Trigonal TiSeBr2 from first principles

TiSeBr2 was modelled from TiSeH2 (R3m; itself a constructed crystal) by replacing H by Br.

Method
Structure relaxed by r2SCAN in our DFT code. Relaxed separately: the hybrid HSE06 (our DFT code) and PBEsol (GPAW).

Computing times, on virtual CPUs of a shared AMD EPYC server
Method | k-points | One run
r2SCAN (our DFT code) | 8×8×8 | 55 s on 1 CPU
r2SCAN (VASP) | 8×8×8 | not given
PBEsol (GPAW) | 8×8×8 | not given
SCAN (GPAW) | 8×8×8 | not given
TM (VASP) | 8×8×8 | not given
HSE06 (our DFT code) | 8×8×8 | 45 s on 6 CPUs
RPA@r2SCAN (VASP) | n/a | not given
PBEsol+DMFT (w2dynamics) | 8×8×8 | not given
One run is the wall time to compute the 4-atom cell from scratch, at fixed geometry with those k-points, plus any analysis of its bands, orbitals and charges, which differs between methods. The RPA's time for a cell covers about twenty starts of its program, on the primitive cell and several k-meshes, which count as one run. DMFT's k-points and times are for primitive cells, which can have fewer atoms, and one run covers its bands and all the iterations of its loop.

An atom moved by 1.0 Å as the cell relaxed, so its bonds may not be those that it was built with. A machine-learned potential finds that this structure, once disturbed, distorts and gains at least 369 meV per atom. The formation energy's elemental references include the Br2 molecule.

Structure
data_TiSeBr2
_symmetry_space_group_name_H-M 'R3m'
_symmetry_Int_Tables_number 160
_cell_length_a 4.62
_cell_length_b 4.62
_cell_length_c 19.445
_cell_angle_alpha 90
_cell_angle_beta 90
_cell_angle_gamma 120
loop_
_atom_site_label
_atom_site_fract_x
_atom_site_fract_y
_atom_site_fract_z
Br1 0 0 0.65
Br2 0 0 0.4023
Ti1 0 0 0.0568
Se1 0 0 0.1704

Properties
Band gap (eV): r2SCAN gives 1.30, HSE06 gives 2.22, PBEsol gives 1.08
Formation energy (eV/atom): r2SCAN gives −0.859, HSE06 gives −0.772, PBEsol gives −0.749
Volume per atom (Å³): r2SCAN gives 29.96, HSE06 gives 32.59, PBEsol gives 27.16
Harmonic-mean hole mass (m_e): r2SCAN gives 2.39, HSE06 gives 3.77

In r2SCAN the gap is nearly direct; the valence edge is mainly Se p and Br p; the conduction edge is mainly Ti d. PBEsol+D3(BJ) in our DFT code disagrees on the volume per atom, giving 24.73 Å³. Dynamical mean-field theory (PBEsol+DMFT in w2dynamics; U = 4.6 eV and J = 0.57 eV on Ti d; a static U of 3 eV on Br p and 3 eV on Se p) describes the paramagnet at 600 K. Such results depend on U and J, and a gap is typically 0.6 eV off. The paramagnet is an insulator, whose states are 20% Ti d just below the gap and 87% just above. It has a gap of about 1.0 eV and no large unscreened d moment.

Stability
At 0 K, r2SCAN finds no imaginary vibration at the zone centre, though PBEsol+D3(BJ) in our DFT code finds almost no stiffness against one strain. The RPA's numerical error is about 5 meV per atom in a crystal with a clear gap and 15 in one without, or at times three times that, so it doesn't resolve smaller differences. In RPA@r2SCAN (VASP), at the r2SCAN geometry, this crystal's formation energy from the elements is −0.805 eV/atom.